Relaxed structures: P21/c Ca3WO6(001) on F-43m GaAs(100)

1 cell of Ca3WO6(001) on 2 of GaAs(100), with [010] along [001]; the film is strained by +2.4% and −2.8% in the plane and +0.4% along its normal. The learned potential PET-MAD placed the film on the substrate, for up to three pairs of terminations. DFT then relaxed up to 6 Å on each side of the interface, with the rest of the substrate held and the rest of the film rigid, and the same atoms of each slab alone.

The interface (16 As, 15 Ca, 16 Ga, 30 O and 5 W atoms), relaxed in r2SCAN+rVV10:
82
Lattice="3.9949 3.9949 0 -3.9949 3.9949 0 0 0 56" pbc="T T F"
Ga -3.994 3.994 7.316
As -0.006 2.286 7.411
As -0.003 5.702 7.41
Ga 1.994 1.995 8.918
Ga 1.993 5.991 8.917
As -2 3.992 10.366
As 1.999 3.991 10.364
Ga 0 0 11.773
Ga 0 3.995 11.773
As 0 1.998 13.186
As 0 5.992 13.186
Ga -1.998 1.998 14.598
Ga 1.998 1.998 14.598
As -1.998 3.995 16.011
As 1.997 3.995 16.011
Ga 0 0 17.423
Ga 0 3.995 17.423
As 0 1.998 18.835
As 0 5.992 18.835
Ga -1.998 1.998 20.248
Ga 1.998 1.998 20.248
As -1.998 3.995 21.66
As 1.997 3.995 21.66
Ga 0.002 0.021 23.081
Ga -0.002 3.983 23.062
As -0.017 2.015 24.505
As 0.023 5.983 24.455
Ga -1.961 5.937 25.849
Ga 1.963 5.954 25.944
As -2.259 4.033 27.345
As 2.226 3.918 27.379
Ga -0.019 3.628 28.044
O -0.29 3.116 29.808
Ca -1.589 5.144 30.129
Ca 2.497 5.155 30.121
O 0.476 6.163 30.265
O 0.642 0.694 31.449
O 2.394 3.28 31.51
Ca 0.243 2.919 32.013
W 0.225 6.873 31.98
O -1.942 2.492 32.419
O -0.283 5.097 32.569
O -0.046 7.534 33.798
Ca 1.966 4.737 33.987
Ca -1.952 4.622 34.06
O 0.881 2.643 34.206
O -1.565 2.434 35.46
O -0.19 4.722 35.575
W 0.224 2.899 35.999
Ca 0.226 6.894 35.999
O 0.636 1.078 36.425
O 2.014 3.364 36.538
O -0.428 3.154 37.797
Ca 2.504 5.045 38.031
Ca -1.606 5.163 37.965
O 0.499 6.221 38.201
O -3.313 4.673 39.446
O 2.412 3.27 39.564
Ca 0.242 2.884 39.997
W 0.243 6.877 39.998
O -1.926 2.496 40.431
O -0.199 5.087 40.549
O -0.014 7.53 41.795
Ca -1.906 4.598 42.031
Ca 1.977 4.712 41.962
O 0.911 2.612 42.196
O -1.53 2.398 43.456
O -0.155 4.686 43.571
Ca 0.236 6.852 43.933
W 0.256 2.887 44.014
O 0.613 1.029 44.479
O 2.053 3.312 44.501
O -0.337 3.164 45.821
Ca -1.711 5.105 46.038
Ca 2.647 4.994 46.06
O 0.545 6.039 46.061
O 2.454 3.104 47.398
O 0.519 0.664 47.583
W 0.365 6.741 47.732
Ca 0.33 3.042 48.134
O -1.862 2.612 48.15
O -0.121 5.302 48.709

The strained slab of P21/c Ca3WO6(001) alone (15 Ca, 30 O and 5 W atoms), relaxed in r2SCAN+rVV10:
50
Lattice="3.9949 3.9949 0 -3.9949 3.9949 0 0 0 32" pbc="T T F"
O -0.403 3.072 6.583
Ca -1.424 4.925 6.91
Ca 2.35 5.319 6.944
O 0.354 6.388 6.895
O -3.227 4.717 8.271
O 2.381 3.497 8.386
Ca 0.257 2.894 8.712
W 0.178 6.957 8.714
O -1.981 2.457 9.094
O -0.333 5.127 9.149
O -0.027 7.516 10.548
Ca -1.936 4.633 10.747
Ca 1.974 4.73 10.683
O 0.887 2.641 10.921
O -1.555 2.429 12.174
O -0.18 4.717 12.289
W 0.235 2.894 12.714
Ca 0.237 6.889 12.714
O 0.647 1.073 13.14
O 2.025 3.359 13.253
O -0.417 3.149 14.511
Ca 2.515 5.041 14.746
Ca -1.596 5.159 14.679
O 0.509 6.217 14.916
O -3.302 4.669 16.161
O 2.422 3.265 16.278
Ca 0.253 2.879 16.712
W 0.254 6.872 16.712
O -1.916 2.491 17.145
O -0.188 5.082 17.264
O -0.003 7.526 18.51
Ca -1.895 4.593 18.745
Ca 1.988 4.707 18.676
O 0.922 2.607 18.911
O -1.519 2.394 20.171
O -0.144 4.681 20.285
Ca 0.247 6.848 20.648
W 0.267 2.882 20.728
O 0.624 1.024 21.193
O 2.063 3.307 21.216
O -0.326 3.159 22.535
Ca 2.657 4.99 22.775
Ca -1.7 5.101 22.752
O 0.555 6.035 22.776
O 2.464 3.099 24.113
O 0.53 0.659 24.297
W 0.376 6.736 24.446
Ca 0.341 3.038 24.849
O -1.852 2.607 24.865
O -0.11 5.297 25.424

The interface (16 As, 15 Ca, 16 Ga, 30 O and 5 W atoms), relaxed in r2SCAN+rVV10:
82
Lattice="3.9949 3.9949 0 -3.9949 3.9949 0 0 0 56" pbc="T T F"
Ga -3.994 3.994 7.412
As -0.006 2.286 7.507
As -0.003 5.702 7.507
Ga 1.994 1.995 9.015
Ga 1.993 5.991 9.014
As -2 3.992 10.462
As 1.999 3.991 10.461
Ga 0 0 11.87
Ga 0 3.995 11.87
As 0 1.998 13.282
As 0 5.992 13.282
Ga -1.998 1.998 14.694
Ga 1.998 1.998 14.694
As -1.998 3.995 16.107
As 1.997 3.995 16.107
Ga 0 0 17.519
Ga 0 3.995 17.519
As 0 1.998 18.932
As 0 5.992 18.932
Ga -1.998 1.998 20.344
Ga 1.998 1.998 20.344
As -1.998 3.995 21.757
As 1.997 3.995 21.757
Ga -3.985 3.999 23.181
Ga -0.009 3.988 23.156
As 0.006 2.014 24.584
As 0.022 5.972 24.569
Ga 2.003 5.936 26.017
Ga -1.968 6.011 25.98
As -2.309 4.007 27.344
As 2.231 3.964 27.559
Ga -0.07 3.848 28.018
O -0.091 3.503 29.892
Ca -2.348 4.062 30.283
O 1.177 5.822 30.303
W 1.593 4.099 30.694
O 1.867 2.211 31.017
O 3.407 4.332 31.002
O 0.912 4.267 32.386
Ca -0.224 6.314 32.39
Ca -0.089 2.1 32.481
O -2.068 3.376 32.634
O -1.9 5.78 33.938
O -0.187 0.354 33.994
W -2.337 3.977 34.437
Ca 1.649 3.96 34.526
O -0.525 3.578 34.896
O 1.202 6.186 35.004
O -2.608 4.634 36.251
Ca -0.617 1.816 36.417
Ca -0.505 5.696 36.486
O 2.312 3.71 36.652
O -0.129 3.497 37.911
O 1.246 5.785 38.026
Ca -2.333 3.962 38.451
W 1.66 3.962 38.451
O 2.072 2.141 38.877
O 3.45 4.427 38.99
O 1.008 4.217 40.248
Ca -0.17 6.227 40.416
Ca -0.055 2.114 40.483
O -2.06 3.29 40.653
O -1.877 5.737 41.898
O -0.147 0.338 42.015
W -2.316 3.945 42.45
Ca 1.678 3.947 42.449
O -0.49 3.559 42.882
O 1.237 6.15 43.001
O -2.576 4.607 44.234
Ca -0.583 1.783 44.425
Ca -0.477 5.685 44.48
O 2.308 3.685 44.615
O -0.084 3.375 46.022
O 1.237 5.722 46.073
W 1.75 3.884 46.449
Ca -2.318 3.967 46.449
O -1.708 6.089 46.769
O 3.502 4.482 46.888
Ca 0.109 6.046 48.217
Ca -0.292 2.286 48.253
O 1.189 4.055 48.272
O -2.144 3.314 48.587

The strained slab of P21/c Ca3WO6(001) alone (15 Ca, 30 O and 5 W atoms), relaxed in r2SCAN+rVV10:
50
Lattice="3.9949 3.9949 0 -3.9949 3.9949 0 0 0 32" pbc="T T F"
O 0.116 3.576 6.589
O 1.434 5.83 7.15
Ca -2.149 4.03 7.154
W 1.56 4.06 7.561
O 3.475 4.21 7.718
O 1.917 2.156 7.892
Ca -0.068 1.984 9.25
O 0.869 4.242 9.234
Ca -0.185 6.34 9.237
O -2.008 3.363 9.475
O -0.166 0.315 10.81
O -1.887 5.761 10.779
W -2.301 3.962 11.282
Ca 1.659 3.938 11.361
O -0.508 3.577 11.773
O 1.216 6.171 11.842
O -2.594 4.619 13.089
Ca -0.602 1.801 13.255
Ca -0.491 5.681 13.324
O 2.326 3.695 13.49
O -0.115 3.482 14.749
O 1.26 5.77 14.864
Ca -2.319 3.947 15.289
W 1.675 3.947 15.289
O 2.087 2.126 15.715
O 3.465 4.412 15.828
O 1.023 4.202 17.087
Ca -0.041 2.099 17.321
Ca -0.156 6.212 17.254
O -2.046 3.275 17.491
O -1.863 5.722 18.736
O -0.133 0.323 18.853
W -2.301 3.93 19.288
Ca 1.693 3.932 19.287
O -0.476 3.544 19.72
O 1.252 6.135 19.839
O -2.561 4.592 21.072
Ca -0.569 1.768 21.264
Ca -0.462 5.67 21.318
O 2.323 3.67 21.453
O -0.069 3.36 22.86
O 1.252 5.707 22.911
W 1.764 3.869 23.287
Ca -2.303 3.952 23.287
O -1.694 6.074 23.607
O 3.516 4.468 23.726
Ca -0.277 2.271 25.091
O 1.203 4.04 25.11
Ca 0.123 6.031 25.055
O -2.129 3.299 25.425

The interface (16 As, 15 Ca, 16 Ga, 30 O and 5 W atoms), relaxed in r2SCAN+rVV10:
82
Lattice="3.9949 3.9949 0 -3.9949 3.9949 0 0 0 57.6" pbc="T T F"
As 0.002 5.972 7.269
Ga -1.498 5.989 9.055
Ga 1.494 5.989 9.061
As -1.999 3.994 10.381
As 1.998 3.991 10.382
Ga 0 0.022 11.814
Ga -0.001 3.974 11.813
As 0 1.998 13.229
As 0 5.992 13.229
Ga -1.998 1.998 14.641
Ga 1.998 1.998 14.641
As -1.998 3.995 16.054
As 1.997 3.995 16.054
Ga 0 0 17.466
Ga 0 3.995 17.466
As 0 1.998 18.879
As 0 5.992 18.879
Ga -1.998 1.998 20.291
Ga 1.998 1.998 20.291
As -1.998 3.995 21.703
As 1.997 3.995 21.703
Ga 0 0 23.116
Ga 0 3.995 23.116
As -0.004 2.001 24.537
As -0.001 5.991 24.517
Ga 2.004 2.015 25.938
Ga 1.985 5.997 25.944
As -2.125 4.017 27.39
As 2.085 4.008 27.386
Ga -0.027 3.647 28.461
Ga -0.01 7.589 29.05
As 0.393 1.977 30.128
O -0.901 1.974 31.442
Ca -1.942 3.946 31.706
Ca 2.091 3.928 31.746
O 0.081 4.993 31.914
O 0.244 7.52 33.033
O 1.989 2.126 33.203
W -0.171 5.715 33.621
Ca -0.161 1.728 33.666
O 1.658 5.347 34.074
O -0.656 3.931 34.212
O -0.427 6.391 35.437
Ca 1.569 3.57 35.615
Ca -2.332 3.453 35.701
O 0.491 1.474 35.843
O 2.041 5.262 37.099
O -0.578 3.555 37.214
W -0.164 1.732 37.638
Ca -0.162 5.727 37.639
O -3.747 3.906 38.064
O 1.627 2.197 38.177
O -0.816 1.987 39.436
Ca -1.995 3.997 39.604
Ca 2.116 3.879 39.67
O 0.111 5.055 39.84
O 0.294 7.502 41.085
O 2.024 2.103 41.203
Ca -0.146 1.717 41.636
W -0.145 5.71 41.637
O 1.681 5.324 42.07
O -0.587 3.921 42.188
O -0.402 6.364 43.434
Ca 1.589 3.545 43.601
Ca -2.294 3.431 43.67
O 0.523 1.445 43.836
O 2.077 5.227 45.095
O -0.543 3.519 45.21
Ca -0.152 5.686 45.572
W -0.132 1.72 45.653
O 1.665 2.145 46.14
O -3.77 3.857 46.118
O -0.725 1.997 47.459
Ca 2.259 3.828 47.699
Ca -2.099 3.939 47.676
O 0.157 4.873 47.7
O -1.929 5.932 49.037
O 0.131 7.487 49.222
W -0.023 5.574 49.371
Ca -0.058 1.876 49.773
O 1.745 5.44 49.789
O -0.509 4.135 50.348
